Relaxed structures: F-43m SiGe(110) on I-42m Zr3GeO8(101)

4 cells of SiGe(110) on 3 of Zr3GeO8(101), with [1-11] along [1-3-1]; the film is strained by +4.8% and −3.9% in the plane and −0.9% along its normal. The learned potential PET-MAD placed the film on the substrate, for up to three pairs of terminations. DFT then relaxed up to 6 Å on each side of the interface, with the rest of the substrate held and the rest of the film rigid, and the same atoms of each slab alone.

The interface (Ge60H8O96Si48Zr36), relaxed in r2SCAN+rVV10:
248
Lattice="7.5133 5.7962 0 -7.5133 5.7962 0 0 0 56" pbc="T T F"
O 1.061 2.664 6.986
O -1.444 8.46 6.986
O 3.565 8.46 6.986
Ge -2.949 3.693 7.923
Ge 2.06 3.693 7.923
Ge -0.445 9.489 7.923
O -3.428 5.371 8.108
O 1.581 5.371 8.108
O 6.59 5.371 8.108
O -5.923 6.124 8.192
O -0.914 6.124 8.192
O 4.095 6.124 8.192
Zr 0.092 1.469 8.526
O -1.339 3.428 8.546
O 3.669 3.428 8.546
Zr -2.413 7.265 8.526
Zr 2.596 7.265 8.526
O 1.165 9.224 8.546
O -3.894 3.191 9.495
O 1.115 3.191 9.495
O -1.39 8.987 9.495
Zr -5.028 5.171 9.655
Zr -0.019 5.171 9.655
Zr 4.989 5.171 9.655
O -1.487 1.213 9.952
O -3.991 7.009 9.952
O 1.017 7.009 9.952
O -6.466 6.597 10.628
O -1.457 6.597 10.628
O 3.552 6.597 10.628
Zr -2.447 2.693 10.925
Zr 2.562 2.693 10.925
Zr 0.057 8.489 10.925
O -0.946 4.005 11.27
O 4.063 4.005 11.27
O 1.558 9.801 11.27
O -3.559 4.852 11.469
O 1.45 4.852 11.469
O -1.055 10.649 11.469
Ge -0.013 0.372 11.988
Ge -2.518 6.168 11.988
Ge 2.491 6.168 11.988
O -1.069 1.692 12.553
O 1.519 2.541 12.645
O -3.573 7.489 12.553
O 1.435 7.489 12.553
O -0.985 8.337 12.645
O 4.023 8.337 12.645
Zr 0 3.825 13.123
Zr -2.504 9.621 13.123
Zr 2.504 9.621 13.123
O -6.444 5.799 13.363
O -1.435 5.799 13.363
O 3.573 5.799 13.363
O -4.023 5.339 14.081
O 0.986 5.339 14.081
O 5.994 5.339 14.081
Zr -5.009 7.264 14.252
Zr 0 7.264 14.252
Zr 5.009 7.264 14.252
O -1.519 3.392 14.423
O 3.49 3.392 14.423
O 0.985 9.188 14.423
O 1.069 2.933 15.142
O -1.435 8.729 15.142
O 3.573 8.729 15.142
Zr -2.504 4.907 15.381
Zr 2.504 4.907 15.381
Zr 0 10.703 15.381
O -5.994 6.191 15.859
O -0.986 6.191 15.859
O 4.023 6.191 15.859
O -1.069 1.243 15.951
O -3.573 7.039 15.951
O 1.435 7.039 15.951
Ge 0 2.55 16.511
Ge -2.504 8.346 16.511
Ge 2.504 8.346 16.511
O -1.069 3.857 17.07
O 3.94 3.857 17.07
O 1.435 9.653 17.07
O -3.49 4.705 17.163
O 1.519 4.705 17.163
O -0.986 10.501 17.163
Zr -5.009 5.989 17.64
Zr 0 5.989 17.64
Zr 5.009 5.989 17.64
O 1.069 2.167 17.88
O -1.435 7.963 17.88
O 3.573 7.963 17.88
O -1.519 1.707 18.599
O -4.023 7.503 18.599
O 0.986 7.504 18.599
Zr -2.504 3.632 18.769
Zr 2.504 3.632 18.769
Zr 0 9.428 18.769
O -6.528 5.556 18.94
O -1.519 5.556 18.94
O 3.49 5.556 18.94
O -3.983 5.045 19.635
O 1.046 5.08 19.631
O 6.031 5.065 19.598
Zr 0.041 1.294 19.873
Zr -2.455 7.114 19.856
Zr 2.55 7.09 19.905
O 1.518 2.583 20.384
O -0.96 8.38 20.382
O 4.048 8.364 20.394
O 3.937 3.392 20.514
O -1.082 3.463 20.558
O 1.419 9.251 20.585
Ge -5.03 4.806 21.046
Ge -0.011 4.808 21.013
Ge 4.961 4.768 20.978
O -1.137 1.024 21.538
O 3.741 5.943 21.472
O -1.163 6.063 21.526
O -3.609 6.796 21.498
O -6.187 6.055 21.553
O 1.358 6.846 21.578
Zr 2.564 2.426 22.202
Zr -2.401 2.53 22.216
Zr 0.036 8.33 22.22
O 0.975 4.366 22.442
O -1.499 10.151 22.352
O -4.044 4.365 22.502
Zr -2.563 5.995 23.147
Zr 2.337 5.953 23.193
Zr 7.286 5.97 23.195
O -1.628 4.139 23.322
O 3.401 4.064 23.294
O 3.582 7.651 23.31
O 0.792 9.901 23.337
O 1.061 1.919 23.458
O -1.41 7.728 23.535
O -3.869 7.38 23.85
O -1.34 1.755 23.909
O 1.18 7.484 24.015
Zr -0.018 3.366 24.343
Zr 2.449 9.07 24.274
Zr -2.659 9.048 24.384
O 5.945 4.981 25.019
O 1.512 4.892 25.067
O -5.01 4.97 25.325
Si -1.771 5.81 26.281
Ge 3.772 7.349 26.313
Si 5.789 5.973 26.403
Ge 0.228 1.578 26.512
Si 1.975 5.673 26.516
Si -5.28 6.018 26.581
Ge -3.451 7.556 26.617
Ge 0.112 7.054 26.936
Ge -1.706 4.367 28.337
Si -3.603 2.852 28.379
Ge -5.358 4.476 28.445
Ge 5.785 4.534 28.391
Si 0.189 8.914 28.408
Si 0.18 2.891 28.486
Ge 2.081 4.306 28.488
Si -3.49 8.759 28.608
Si -1.685 5.795 30.325
Si 2.08 5.846 30.35
Ge 0.184 7.304 30.331
Ge 0.195 1.511 30.425
Si -5.431 5.854 30.408
Si 5.837 5.863 30.388
Ge 3.959 7.321 30.383
Ge -3.533 7.284 30.455
Si -3.558 2.95 32.323
Si 0.199 2.95 32.323
Ge -5.436 4.42 32.323
Ge -1.679 4.42 32.323
Ge 2.077 4.42 32.323
Si -3.558 8.746 32.323
Si 0.199 8.746 32.323
Ge -1.679 10.216 32.323
Ge 0.199 1.521 34.261
Si -5.436 5.848 34.261
Si -1.679 5.848 34.261
Si 2.077 5.848 34.261
Si 5.834 5.848 34.261
Ge -3.558 7.318 34.261
Ge 0.199 7.318 34.261
Ge 3.956 7.318 34.261
Si -3.558 2.95 36.2
Si 0.199 2.95 36.2
Ge -5.436 4.42 36.2
Ge -1.679 4.42 36.2
Ge 2.077 4.42 36.2
Si -3.558 8.746 36.2
Si 0.199 8.746 36.2
Ge -1.679 10.216 36.2
Ge 0.199 1.521 38.139
Si -5.436 5.848 38.139
Si -1.679 5.848 38.139
Si 2.077 5.848 38.139
Si 5.834 5.848 38.139
Ge -3.558 7.318 38.139
Ge 0.199 7.318 38.139
Ge 3.956 7.318 38.139
Si -3.558 2.95 40.078
Si 0.199 2.95 40.078
Ge -5.436 4.42 40.078
Ge -1.679 4.42 40.078
Ge 2.077 4.42 40.078
Si -3.558 8.746 40.078
Si 0.199 8.746 40.078
Ge -1.679 10.216 40.078
Ge 0.199 1.521 42.016
Si -5.436 5.848 42.016
Si -1.679 5.848 42.016
Si 2.077 5.848 42.016
Si 5.834 5.848 42.016
Ge -3.558 7.318 42.016
Ge 0.199 7.318 42.016
Ge 3.956 7.318 42.016
Si -3.555 2.952 43.954
Si 0.202 2.952 43.954
Ge -5.432 4.42 43.951
Ge -1.675 4.42 43.951
Ge 2.082 4.42 43.951
Si -3.555 8.748 43.954
Si 0.202 8.748 43.954
Ge -1.675 10.216 43.951
Ge 0.207 1.52 45.886
Si -5.43 5.857 45.885
Si -1.673 5.857 45.885
Si 2.083 5.857 45.885
Si 5.84 5.857 45.885
Ge -3.55 7.317 45.886
Ge 0.207 7.317 45.886
Ge 3.963 7.317 45.886
Si -3.55 2.976 47.782
Si 0.206 2.976 47.782
Ge -5.428 4.394 47.765
Ge -1.672 4.394 47.765
Ge 2.085 4.394 47.765
Si -3.55 8.772 47.782
Si 0.206 8.772 47.782
Ge -1.672 10.19 47.765
H 0.213 2.156 49.03
H -3.544 7.952 49.03
H 0.213 7.952 49.03
H 3.97 7.952 49.03
H -5.429 5.231 49.055
H -1.673 5.231 49.055
H 2.084 5.231 49.055
H 5.841 5.231 49.055

The strained slab of F-43m SiGe(110) alone (Ge48H8Si48), relaxed in r2SCAN+rVV10:
104
Lattice="7.5133 5.7962 0 -7.5133 5.7962 0 0 0 35.84" pbc="T T F"
Ge 0.521 1.581 6.576
Ge -3.236 7.377 6.576
Ge 0.521 7.377 6.576
Ge 4.277 7.377 6.576
Si -5.114 6.175 7.347
Si -1.357 6.174 7.347
Si 2.399 6.174 7.347
Si 6.156 6.175 7.347
Si -3.237 2.825 8.682
Si 0.52 2.825 8.681
Ge -5.115 4.268 8.722
Ge -1.358 4.268 8.722
Ge 2.398 4.268 8.722
Si -3.236 8.621 8.682
Si 0.52 8.621 8.681
Ge -1.358 10.064 8.722
Ge 0.521 1.45 10.654
Si -5.114 5.777 10.655
Si -1.357 5.777 10.655
Si 2.399 5.777 10.655
Si 6.155 5.777 10.655
Ge -3.235 7.246 10.654
Ge 0.521 7.246 10.654
Ge 4.277 7.246 10.654
Si -3.236 2.869 12.598
Si 0.521 2.87 12.598
Ge -5.114 4.339 12.598
Ge -1.358 4.339 12.598
Ge 2.399 4.339 12.598
Si -3.236 8.666 12.598
Si 0.521 8.666 12.598
Ge -1.358 10.135 12.598
Ge 0.521 1.441 14.537
Si -5.114 5.768 14.537
Si -1.358 5.768 14.537
Si 2.399 5.768 14.537
Si 6.156 5.768 14.537
Ge -3.236 7.237 14.537
Ge 0.521 7.237 14.537
Ge 4.277 7.237 14.537
Si -3.236 2.869 16.476
Si 0.521 2.87 16.476
Ge -5.114 4.339 16.476
Ge -1.358 4.339 16.476
Ge 2.399 4.339 16.476
Si -3.236 8.666 16.476
Si 0.521 8.666 16.476
Ge -1.358 10.135 16.476
Ge 0.521 1.441 18.414
Si -5.114 5.768 18.414
Si -1.358 5.768 18.414
Si 2.399 5.768 18.414
Si 6.156 5.768 18.414
Ge -3.236 7.237 18.414
Ge 0.521 7.237 18.414
Ge 4.277 7.237 18.414
Si -3.236 2.869 20.353
Si 0.521 2.87 20.353
Ge -5.114 4.339 20.353
Ge -1.358 4.339 20.353
Ge 2.399 4.339 20.353
Si -3.236 8.666 20.353
Si 0.521 8.666 20.353
Ge -1.358 10.135 20.353
Ge 0.521 1.441 22.292
Si -5.114 5.768 22.292
Si -1.358 5.768 22.292
Si 2.399 5.768 22.292
Si 6.156 5.768 22.292
Ge -3.236 7.237 22.292
Ge 0.521 7.237 22.292
Ge 4.277 7.237 22.292
Si -3.233 2.871 24.229
Si 0.524 2.871 24.229
Ge -5.11 4.34 24.227
Ge -1.353 4.34 24.227
Ge 2.403 4.34 24.227
Si -3.233 8.667 24.229
Si 0.524 8.667 24.229
Ge -1.354 10.136 24.227
Ge 0.528 1.44 26.162
Si -5.108 5.777 26.161
Si -1.352 5.777 26.161
Si 2.405 5.777 26.161
Si 6.162 5.777 26.161
Ge -3.228 7.236 26.162
Ge 0.528 7.236 26.162
Ge 4.285 7.236 26.162
Ge -5.107 4.314 28.04
Ge -1.35 4.314 28.04
Ge 2.407 4.314 28.04
Ge -1.35 10.11 28.04
Si -3.229 2.896 28.057
Si 0.528 2.896 28.057
Si -3.229 8.692 28.057
Si 0.528 8.692 28.057
H 0.534 2.075 29.305
H -5.108 5.151 29.33
H -1.351 5.151 29.33
H 2.406 5.151 29.33
H 6.162 5.151 29.33
H -3.222 7.872 29.305
H 0.534 7.872 29.305
H 4.291 7.872 29.305

The interface (Ge60H8O96Si48Zr36), relaxed in r2SCAN+rVV10:
248
Lattice="7.5133 5.7962 0 -7.5133 5.7962 0 0 0 56" pbc="T T F"
O -1.5 4.927 7.169
O 3.509 4.927 7.169
O 1.005 10.723 7.169
O -0.959 1.69 7.726
O -3.464 7.486 7.726
O 1.545 7.486 7.726
Zr -5.177 6.453 7.756
Zr -0.169 6.453 7.756
Zr 4.84 6.453 7.756
O -3.405 2.637 7.94
O 1.604 2.637 7.94
O -0.9 8.433 7.94
Ge -2.491 4.108 8.373
Ge 2.518 4.108 8.373
Ge 0.013 9.904 8.373
O -3.854 5.179 8.887
O 1.154 5.179 8.887
O 6.163 5.179 8.887
O -6.137 6.301 9.443
O -1.129 6.301 9.443
O 3.88 6.301 9.443
Zr -0.112 1.923 9.507
Zr -2.617 7.719 9.507
Zr 2.392 7.719 9.507
O -1.425 3.72 9.778
O 3.584 3.72 9.778
O 1.079 9.516 9.778
O -4.02 3.226 10.666
O 0.989 3.226 10.666
O -1.515 9.022 10.666
O -1.448 1.243 10.91
Zr -5.019 5.121 10.888
Zr -0.01 5.121 10.888
Zr 4.998 5.121 10.888
O -3.952 7.04 10.91
O 1.056 7.04 10.91
O -6.288 6.58 11.897
O -1.28 6.58 11.897
O 3.729 6.58 11.897
Zr -2.538 2.7 11.975
Zr 2.47 2.7 11.975
Zr -0.034 8.496 11.975
O -0.986 4.027 12.452
O 4.023 4.027 12.452
O -3.573 4.875 12.545
O 1.435 4.875 12.545
O 1.519 9.823 12.452
O -1.069 10.671 12.545
Ge 0 0.386 13.104
Ge -2.504 6.182 13.104
Ge 2.504 6.182 13.104
O -1.069 1.692 13.663
O -3.573 7.489 13.663
O 1.435 7.489 13.663
O 1.519 2.541 13.756
O -0.985 8.337 13.756
O 4.023 8.337 13.756
Zr 0 3.825 14.233
Zr -2.504 9.621 14.233
Zr 2.504 9.621 14.233
O -6.444 5.799 14.473
O -1.435 5.799 14.473
O 3.573 5.799 14.473
O -4.023 5.339 15.192
O 0.986 5.339 15.192
O 5.994 5.339 15.192
Zr -5.009 7.264 15.362
Zr 0 7.264 15.362
Zr 5.009 7.264 15.362
O -1.519 3.392 15.533
O 3.49 3.392 15.533
O 0.985 9.188 15.533
O 1.069 2.933 16.252
O -1.435 8.729 16.252
O 3.573 8.729 16.252
Zr -2.504 4.907 16.492
Zr 2.504 4.907 16.492
Zr 0 10.703 16.492
O -5.994 6.191 16.969
O -0.986 6.191 16.969
O 4.023 6.191 16.969
O -1.069 1.243 17.062
O -3.573 7.039 17.062
O 1.435 7.039 17.062
Ge 0 2.55 17.621
Ge -2.504 8.346 17.621
Ge 2.504 8.346 17.621
O -1.069 3.857 18.18
O 3.94 3.857 18.18
O 1.435 9.653 18.18
O -3.49 4.705 18.273
O 1.519 4.705 18.273
O -0.986 10.501 18.273
Zr -5.009 5.989 18.75
Zr 0 5.989 18.75
Zr 5.009 5.989 18.75
O 1.069 2.167 18.99
O -1.435 7.963 18.99
O 3.573 7.963 18.99
O -1.503 1.711 19.736
O -4.016 7.502 19.707
O 0.987 7.511 19.722
Zr -2.506 3.622 19.869
Zr 2.512 3.627 19.863
Zr 0.005 9.429 19.891
O 3.467 5.555 20.016
O -1.51 5.544 20.06
O -6.527 5.562 20.059
O -3.933 5.078 20.725
O 1.061 5.107 20.739
O 6.093 5.109 20.763
Zr 0.006 1.27 21.034
Zr 2.474 7.043 21.037
Zr -2.523 7.052 21.026
O 1.541 2.527 21.46
O -0.984 8.317 21.484
O 3.992 8.327 21.469
O 3.982 3.398 21.598
O -1.127 3.417 21.668
O 1.415 9.214 21.671
Ge -4.904 4.644 22.128
Ge 0.008 4.699 22.095
Ge 5.07 4.687 22.147
O 3.973 5.996 22.586
O -5.965 5.953 22.701
O -1.04 6.016 22.687
O -3.492 6.825 22.81
O -0.918 1.131 22.93
O 1.528 6.933 22.893
Zr -2.609 2.272 23.284
Zr 2.582 2.479 23.266
Zr -0.15 8.112 23.339
O -3.757 4.202 23.403
O 1.117 4.274 23.364
O -1.193 10.137 23.373
Zr 0.171 11.431 24.22
O 3.427 3.923 24.347
Zr 2.429 5.616 24.306
Zr -2.452 5.654 24.337
O -1.836 7.879 24.535
O 1.217 1.924 24.657
O 3.786 7.18 24.705
O 0.873 9.395 24.812
O -1.902 3.551 24.928
Ge 0.032 6.39 26.113
Si -2.003 7.794 26.235
Si 1.436 1.989 26.349
Ge -4.054 6.558 26.328
Si 1.254 8.505 26.259
Si -1.962 2.808 26.467
Ge -0.632 0.864 26.554
Ge 3.436 7.475 26.59
Ge 1.653 3.828 28.02
Si 3.488 5.389 27.991
Ge -2.172 9.592 28.045
Si -4.026 5.336 28.318
Si -0.064 5.424 28.299
Ge 1.508 9.795 28.269
Ge -2.015 4.114 28.389
Si -0.425 11.132 28.455
Si 1.649 2.505 30.092
Ge 3.516 6.752 30.06
Si -2.174 8.265 30.1
Si 1.65 8.275 30.143
Ge -0.259 1.075 30.239
Si -2.142 2.484 30.155
Ge -4.037 6.806 30.187
Ge -0.231 6.862 30.186
Ge -2.137 3.908 32.08
Ge 1.62 3.908 32.08
Si -4.015 5.377 32.08
Si -0.259 5.377 32.08
Si 3.498 5.377 32.08
Ge -2.137 9.704 32.08
Ge 1.619 9.704 32.08
Si -0.259 11.174 32.08
Ge -0.259 1.01 34.019
Si -2.137 2.479 34.019
Si 1.62 2.479 34.019
Ge -4.015 6.806 34.019
Ge -0.259 6.806 34.019
Ge 3.498 6.806 34.019
Si -2.137 8.275 34.019
Si 1.62 8.275 34.019
Ge -2.137 3.908 35.957
Ge 1.62 3.908 35.957
Si -4.015 5.377 35.957
Si -0.259 5.377 35.957
Si 3.498 5.377 35.957
Ge -2.137 9.704 35.957
Ge 1.619 9.704 35.957
Si -0.259 11.174 35.957
Ge -0.259 1.01 37.896
Si -2.137 2.479 37.896
Si 1.62 2.479 37.896
Ge -4.015 6.806 37.896
Ge -0.259 6.806 37.896
Ge 3.498 6.806 37.896
Si -2.137 8.275 37.896
Si 1.62 8.275 37.896
Ge -2.137 3.908 39.835
Ge 1.62 3.908 39.835
Si -4.015 5.377 39.835
Si -0.259 5.377 39.835
Si 3.498 5.377 39.835
Ge -2.137 9.704 39.835
Ge 1.619 9.704 39.835
Si -0.259 11.174 39.835
Ge -0.259 1.01 41.773
Si -2.137 2.479 41.773
Si 1.62 2.479 41.773
Ge -4.015 6.806 41.773
Ge -0.259 6.806 41.773
Ge 3.498 6.806 41.773
Si -2.137 8.275 41.773
Si 1.62 8.275 41.773
Ge -2.133 3.907 43.708
Ge 1.624 3.907 43.708
Si -4.012 5.376 43.711
Si -0.256 5.376 43.711
Si 3.501 5.376 43.711
Ge -2.133 9.703 43.708
Ge 1.624 9.703 43.708
Si -0.256 11.172 43.711
Ge -0.251 1.011 45.643
Si -2.131 2.47 45.642
Si 1.626 2.47 45.642
Ge -4.008 6.807 45.643
Ge -0.251 6.807 45.643
Ge 3.506 6.807 45.643
Si -2.131 8.266 45.642
Si 1.626 8.266 45.642
Ge -2.129 3.933 47.522
Ge 1.627 3.933 47.522
Si -4.008 5.351 47.539
Si -0.251 5.351 47.539
Si 3.505 5.351 47.539
Ge -2.129 9.729 47.522
Ge 1.627 9.73 47.522
Si -0.251 11.148 47.539
H -0.245 0.375 48.787
H -2.13 3.096 48.812
H 1.626 3.096 48.812
H -4.001 6.172 48.787
H -0.245 6.172 48.787
H 3.512 6.172 48.787
H -2.13 8.892 48.812
H 1.626 8.892 48.812
